Relaxed surfaces of Ca2Au2Hg (P4/mbm)

Miller indices refer to the conventional cell with roughly a = 7.9 Å, c = 3.9 Å. A slab's termination, or an adsorbate's site, needn't be the most stable one. Unless it was free, the lattice is the bulk crystal's, which may come from another functional.

A (001) slab (12 Au, 12 Ca and 6 Hg atoms), relaxed in r2SCAN+rVV10 with the first 10 atoms held:
30
Lattice="7.8557 0 0 0 7.8557 0 0 0 24.6584" pbc="T T F"
Ca 2.57 1.358 11.365
Ca 6.498 2.57 11.365
Ca 1.358 5.286 11.365
Ca 5.286 6.498 11.365
Hg 0 0 13.293
Au 4.923 0.995 13.293
Au 0.995 2.933 13.293
Hg 3.928 3.928 13.293
Au 6.861 4.923 13.293
Au 2.933 6.861 13.293
Ca 2.557 1.371 7.582
Ca 6.485 2.557 7.582
Ca 1.371 5.298 7.582
Ca 5.298 6.485 7.582
Hg 0 0 9.367
Au 4.918 0.991 9.376
Au 0.991 2.937 9.376
Hg 3.928 3.928 9.367
Au 6.865 4.918 9.376
Au 2.937 6.865 9.376
Ca 2.598 1.33 15.291
Ca 6.526 2.598 15.291
Ca 1.33 5.258 15.291
Ca 5.258 6.526 15.291
Hg 0 0 16.877
Hg 3.928 3.928 16.877
Au 4.941 1.013 17.077
Au 1.013 2.915 17.077
Au 6.843 4.941 17.077
Au 2.915 6.843 17.077

A (201) slab (16 Au, 16 Ca and 8 Hg atoms), relaxed in r2SCAN+rVV10:
40
Lattice="7.8557 0 0 0 11.0075 0 0 0 24.6681" pbc="T T F"
Au 5.078 4.795 7.736
Au 6.705 10.298 7.736
Ca 5.154 1.768 7.815
Ca 6.629 7.272 7.815
Hg 7.848 4.217 8.529
Hg 3.936 9.721 8.529
Ca 1.332 0.906 8.579
Ca 2.596 6.409 8.579
Au 2.834 3.433 8.762
Au 1.094 8.937 8.762
Au 6.81 1.919 10.221
Au 4.973 7.422 10.221
Ca 5.178 4.372 10.612
Ca 6.606 9.876 10.612
Hg 3.951 1.153 10.855
Hg 7.832 6.657 10.855
Ca 1.381 3.562 11.395
Ca 2.547 9.066 11.395
Au 1.033 0.595 11.602
Au 2.895 6.099 11.602
Au 6.823 4.601 13.066
Au 4.96 10.105 13.066
Ca 6.475 1.634 13.274
Ca 5.309 7.138 13.274
Hg 3.905 4.043 13.813
Hg 0.023 9.547 13.813
Ca 2.678 0.824 14.056
Ca 1.25 6.328 14.056
Au 1.045 3.278 14.447
Au 2.882 8.781 14.447
Au 5.022 1.763 15.906
Au 6.762 7.267 15.906
Hg 0.008 0.979 16.139
Ca 6.524 4.291 16.089
Hg 3.92 6.483 16.139
Ca 5.26 9.794 16.089
Au 2.777 0.402 16.932
Ca 2.702 3.428 16.853
Au 1.15 5.905 16.932
Ca 1.226 8.932 16.853

A (211) slab (32 Au, 32 Ca and 16 Hg atoms), relaxed in r2SCAN+rVV10:
80
Lattice="11.0075 0 0 5.4013 16.6471 0 0 0 25.407" pbc="T T F"
Hg 1.41 0.52 8.031
Ca 14.576 15.917 8.438
Ca 11.895 7.584 8.498
Au 4.751 3.877 8.641
Au 8.943 7.946 8.591
Au 7.409 12.169 8.634
Ca 9.063 14.806 8.63
Au 11.637 16.325 8.632
Ca 6.314 6.518 8.736
Ca 1.731 3.66 8.768
Ca 4.408 12.014 8.808
Au 10.238 2.128 9.141
Hg 9.715 5.083 9.102
Hg 12.423 13.45 9.099
Au 6.074 14.564 9.072
Au 3.334 6.199 9.218
Au 12.897 10.518 9.18
Ca 9.847 10.734 9.236
Ca 7.175 2.436 9.29
Hg 3.969 1.31 9.948
Hg 6.797 9.673 10.134
Au 7.441 4.809 11.003
Ca 3.499 8.567 10.989
Au 10.146 13.109 10.952
Ca 0.77 0.155 11.072
Au 8.803 0.646 11.082
Au 11.479 9.007 11.078
Hg 14.919 14.264 11.342
Hg 12.225 5.943 11.401
Ca 9.047 7.414 11.413
Ca 7.119 12.911 11.442
Ca 11.776 15.719 11.447
Ca 4.43 4.54 11.483
Au 1.902 2.962 11.63
Au 4.596 11.329 11.638
Au 8.762 15.475 11.575
Au 6.019 7.143 11.664
Ca 9.908 3.376 11.92
Ca 12.598 11.729 11.966
Hg 6.794 2.263 12.749
Hg 9.41 10.608 12.658
Ca 3.606 1.142 13.441
Ca 6.295 9.495 13.487
Au 10.185 5.728 13.743
Au 0.601 1.542 13.769
Au 3.294 9.909 13.777
Au 12.843 14.043 13.832
Ca 11.774 8.331 13.924
Ca 7.156 5.457 13.994
Hg 3.979 6.928 14.006
Ca 9.829 13.799 13.96
Ca 14.486 16.607 13.965
Hg 6.686 15.254 14.065
Au 4.725 3.864 14.329
Au 7.4 12.225 14.325
Ca 4.426 12.716 14.335
Ca 1.697 4.304 14.418
Au 8.763 8.062 14.404
Au 11.459 16.409 14.455
Hg 9.406 3.198 15.273
Hg 12.234 11.561 15.459
Ca 9.028 10.435 16.117
Ca 6.356 2.137 16.171
Au 3.307 2.354 16.227
Au 12.87 6.672 16.189
Hg 6.489 7.788 16.305
Au 5.966 10.743 16.266
Au 15.531 14.954 16.335
Hg 9.182 16.068 16.308
Ca 0.789 0.857 16.599
Ca 3.465 9.211 16.639
Ca 9.889 6.353 16.671
Au 8.795 0.702 16.773
Au 7.261 4.925 16.816
Au 11.452 8.994 16.766
Au 9.968 13.193 16.775
Ca 12.542 14.712 16.777
Ca 4.309 5.287 16.909
Ca 7.029 13.601 16.969
Hg 14.793 12.351 17.376

A (310) slab (20 Au, 20 Ca and 10 Hg atoms), relaxed in r2SCAN+rVV10:
50
Lattice="3.8553 0 0 0 24.8418 0 0 0 26.1824" pbc="T T F"
Ca 0 14.48 7.762
Au 1.928 22.229 7.829
Au 1.928 7.764 7.988
Au 1.928 2.059 8.097
Ca 0 10.127 8.064
Hg 1.928 17.246 8.331
Ca 0 20.02 8.309
Ca 0 24.471 8.272
Hg 1.928 4.908 8.354
Au 1.928 12.29 8.738
Au 1.928 14.823 10.002
Ca 0 7.036 10.131
Ca 0 2.857 10.289
Au 1.928 19.279 10.439
Au 1.928 0.489 10.469
Hg 1.928 22.324 10.688
Hg 1.928 9.959 10.789
Ca 0 16.876 11.011
Ca 0 12.737 11.118
Au 1.928 4.887 11.379
Au 1.928 7.503 12.413
Ca 0 24.417 12.522
Ca 0 20.377 12.581
Au 1.928 18.034 13.005
Hg 1.928 2.484 13.091
Hg 1.928 14.905 13.091
Au 1.928 11.776 13.177
Ca 0 9.433 13.601
Ca 0 5.393 13.66
Au 1.928 22.307 13.769
Au 1.928 0.081 14.804
Ca 0 17.074 15.065
Ca 0 12.934 15.172
Hg 1.928 19.851 15.394
Hg 1.928 7.486 15.495
Au 1.928 4.479 15.713
Au 1.928 10.531 15.743
Ca 0 2.111 15.893
Ca 0 22.774 16.052
Au 1.928 14.987 16.18
Au 1.928 17.52 17.444
Hg 1.928 0.06 17.828
Ca 0 5.339 17.91
Ca 0 9.79 17.873
Hg 1.928 12.564 17.851
Au 1.928 2.91 18.085
Ca 0 19.683 18.118
Au 1.928 22.046 18.194
Au 1.928 7.581 18.353
Ca 0 15.33 18.42

A (211) slab (16 Au, 16 Ca and 8 Hg atoms), relaxed in r2SCAN+rVV10 with the first 18 atoms held:
40
Lattice="8.7507 0 0 -3.3971 10.4702 0 0 0 24.5575" pbc="T T F"
Au 1.871 5.613 10.227
Au 5.397 8.211 10.244
Ca -1.09 6.344 10.507
Ca 3.047 2.809 10.604
Hg -0.72 9.811 10.556
Au 5.31 0.942 10.867
Au 0.085 3.54 10.885
Ca 2.436 8.397 11.005
Hg 4.504 5.72 11.854
Ca 6.573 3.044 12.703
Au 7.096 0.028 12.841
Au 0.173 7.901 12.824
Ca -2.789 8.632 13.104
Hg 0.978 1.629 13.152
Ca 1.348 5.097 13.201
Au 3.611 3.23 13.464
Au -1.614 5.828 13.481
Ca 4.134 0.215 13.601
Ca -2.118 8.944 7.629
Au -1.609 6.004 7.709
Au 3.629 3.297 7.771
Ca 0.622 4.013 7.915
Ca 4.75 0.484 8.009
Hg 0.901 7.625 8.207
Au 1.834 1.25 8.314
Au 3.554 9.014 8.265
Ca 4.224 6.049 8.458
Hg 6.204 3.478 9.309
Ca 8.269 0.728 10.089
Hg 2.729 8.047 14.582
Ca 4.8 5.36 15.249
Au 5.438 2.37 15.475
Hg -0.653 3.789 15.481
Au -1.521 10.158 15.477
Ca 7.686 0.457 15.72
Ca -0.36 7.389 15.825
Au 5.384 8.117 15.921
Au 1.886 5.423 15.996
Ca 2.367 2.495 16.097
Hg 1.184 10.261 16.609

A (210) slab (24 Au, 24 Ca and 12 Hg atoms), relaxed in r2SCAN+rVV10:
60
Lattice="3.8553 0 0 0 35.1315 0 0 0 25.5595" pbc="T T F"
Hg 1.928 33.308 7.766
Au 1.928 12.631 7.915
Au 1.928 30.447 7.932
Au 1.928 8.206 8.216
Au 1.928 25.824 8.23
Ca 0 28.082 8.488
Ca 0 10.428 8.714
Ca 0 0.6 9.124
Ca 0 6.171 9.171
Ca 0 23.8 9.214
Ca 0 18.335 9.274
Hg 1.928 3.434 9.458
Hg 1.928 21.062 9.54
Ca 0 14.071 9.848
Ca 0 31.55 9.997
Au 1.928 16.268 10.485
Au 1.928 29.258 10.53
Au 1.928 11.816 10.633
Au 1.928 33.752 10.649
Hg 1.928 8.774 11.085
Hg 1.928 26.332 11.103
Au 1.928 1.307 11.375
Au 1.928 5.616 11.369
Au 1.928 23.25 11.412
Au 1.928 18.891 11.493
Ca 0 3.39 12.298
Ca 0 21.022 12.36
Ca 0 28.687 12.7
Ca 0 11.224 12.761
Hg 1.928 14.053 12.78
Ca 0 16.882 12.798
Hg 1.928 31.618 12.78
Ca 0 34.55 12.86
Ca 0 7.083 13.2
Ca 0 24.715 13.261
Au 1.928 4.856 14.147
Au 1.928 9.214 14.067
Au 1.928 22.489 14.191
Au 1.928 26.798 14.184
Hg 1.928 1.773 14.456
Hg 1.928 19.331 14.474
Au 1.928 16.289 14.927
Au 1.928 29.485 14.91
Au 1.928 33.979 15.029
Au 1.928 11.838 15.074
Ca 0 31.687 15.562
Ca 0 14.034 15.712
Hg 1.928 7.043 16.019
Hg 1.928 24.671 16.101
Ca 0 4.306 16.346
Ca 0 9.77 16.285
Ca 0 21.934 16.389
Ca 0 27.506 16.436
Ca 0 17.677 16.846
Ca 0 0.024 17.071
Au 1.928 2.282 17.329
Au 1.928 19.899 17.343
Au 1.928 15.475 17.644
Au 1.928 32.79 17.627
Hg 1.928 29.929 17.793

A (100) slab (16 Au, 16 Ca and 8 Hg atoms), relaxed in r2SCAN+rVV10:
40
Lattice="3.8553 0 0 0 15.7113 0 0 0 30.7313" pbc="T T F"
Hg 1.928 0.116 7.789
Au 1.928 12.993 8.269
Au 1.928 4.875 8.359
Ca 0 2.679 8.893
Ca 0 10.785 9.08
Ca 0 6.548 9.915
Ca 0 14.345 10.092
Au 1.928 8.954 10.405
Au 1.928 1.115 10.537
Hg 1.928 3.939 11.493
Hg 1.928 11.772 11.604
Au 1.928 6.81 12.237
Au 1.928 14.685 12.379
Ca 0 1.331 12.846
Ca 0 9.144 12.787
Ca 0 5.273 13.927
Ca 0 13.118 13.994
Au 1.928 10.713 14.422
Au 1.928 2.868 14.461
Hg 1.928 0.006 15.368
Hg 1.928 7.85 15.364
Au 1.928 4.987 16.271
Au 1.928 12.854 16.31
Ca 0 10.449 16.738
Ca 0 2.582 16.804
Ca 0 6.524 17.886
Ca 0 14.423 17.945
Au 1.928 8.882 18.353
Au 1.928 1.046 18.495
Hg 1.928 11.795 19.127
Hg 1.928 3.916 19.238
Au 1.928 6.74 20.195
Au 1.928 14.613 20.326
Ca 0 9.222 20.639
Ca 0 1.307 20.816
Ca 0 12.782 21.651
Ca 0 5.177 21.839
Au 1.928 2.981 22.372
Au 1.928 10.574 22.462
Hg 1.928 7.74 22.943

A (221) slab (20 Au, 20 Ca and 10 Hg atoms), relaxed in r2SCAN+rVV10 with the first 19 atoms held:
50
Lattice="11.0075 0 0 5.4013 9.5913 0 0 0 25.6073" pbc="T T F"
Ca 1.072 1.619 11.322
Au 9.05 2.073 11.307
Au 13.17 4.481 11.337
Ca 10.141 4.935 11.322
Ca 4.637 5.928 12.017
Hg 4.256 2.488 12.449
Au 7.667 6.069 12.449
Hg 12.46 7.283 12.449
Au 6.247 8.498 12.449
Ca 9.276 8.639 12.88
Ca 9.379 0.04 13.575
Au 6.349 0.494 13.56
Au 10.47 2.903 13.59
Ca 7.44 3.356 13.575
Ca 12.944 4.349 14.271
Hg 1.555 0.909 14.702
Au 4.966 4.49 14.702
Hg 9.76 5.705 14.702
Au 14.553 6.919 14.702
Ca 10.132 9.14 7.584
Au 6.271 2.082 8.095
Au 13.095 9.238 8.095
Hg 1.406 0.893 8.278
Ca 9.294 2.215 8.311
Hg 9.673 5.582 8.278
Au 11.752 3.652 9.013
Ca 3.822 3.24 9.133
Ca 12.904 6.536 9.133
Au 4.823 6.036 9.16
Ca 7.335 7.504 9.694
Hg 7.073 4.14 10.078
Hg 15.283 8.927 10.078
Au 3.569 0.492 10.192
Au 10.385 7.664 10.192
Ca 6.586 0.632 10.637
Ca 6.571 7.058 15.094
Au 9.035 8.498 15.75
Ca 4.755 1.77 15.849
Ca 12.08 8.07 15.849
Au 7.783 1.332 15.924
Ca 10.245 2.771 16.55
Hg 7.211 4.215 16.69
Hg 15.416 9.011 16.69
Au 2.262 2.934 16.918
Au 11.871 5.327 16.918
Ca 3.878 5.484 17.392
Ca 1.973 0.178 17.906
Ca 9.328 6.427 17.906
Au 6.408 6.963 17.96
Au 10.376 9.282 18.11
